Relaxed structures: P4/nmm TaMoN(001) on Fm-3m MgO(100)

1 cell of TaMoN(001) on 1 of MgO(100), with [010] along [011]; the film is strained by −3.7% and −3.7% in the plane and +2.8% along its normal. The learned potential PET-MAD placed the film on the substrate, for up to three pairs of terminations. DFT then relaxed up to 6 Å on each side of the interface, with the rest of the substrate held and the rest of the film rigid, and the same atoms of each slab alone.

The interface (9 Mg, 4 Mo, 4 N, 9 O and 4 Ta atoms), relaxed in r2SCAN+rVV10:
30
Lattice="2.9591 0 0 0 2.9591 0 0 0 46.08" pbc="T T F"
Mg 2.956 0 6.627
O 1.477 1.479 6.611
Mg 1.477 1.479 8.715
O 2.956 2.958 8.733
O 1.478 1.479 10.827
Mg 2.957 2.959 10.809
O 0 0 12.909
Mg 1.48 1.48 12.909
Mg 0 0 15.002
O 1.48 1.48 15.002
O 0 0 17.094
Mg 1.48 1.48 17.094
Mg 0 0 19.189
O 1.48 1.479 19.194
Mg 1.48 1.479 21.29
O 0 2.959 21.29
O 1.48 1.479 23.402
Mg 0.001 2.959 23.379
N 0.001 2.958 25.475
Ta 1.48 1.479 25.827
Mo 0.001 2.958 27.687
Mo 1.48 1.479 29.317
Ta 0.001 2.958 31.179
N 1.481 1.479 31.543
N 0.002 2.959 33.478
Ta 1.481 1.479 33.84
Mo 2.957 2.958 35.69
Mo 1.477 1.478 37.271
Ta 0 2.956 39.177
N 1.479 1.476 39.537

The strained slab of P4/nmm TaMoN(001) alone (4 Mo, 4 N and 4 Ta atoms), relaxed in r2SCAN+rVV10:
12
Lattice="2.9591 0 0 0 2.9591 0 0 0 28" pbc="T T F"
N 0.004 2.957 6.92
Ta 1.483 1.478 7.337
Mo 0.004 2.957 9.18
Mo 1.483 1.478 10.808
Ta 0.004 2.957 12.669
N 1.483 1.478 13.034
N 0.004 2.958 14.969
Ta 1.483 1.478 15.33
Mo 0.001 2.957 17.181
Mo 1.48 1.477 18.761
Ta 0.002 2.955 20.667
N 1.482 1.475 21.027
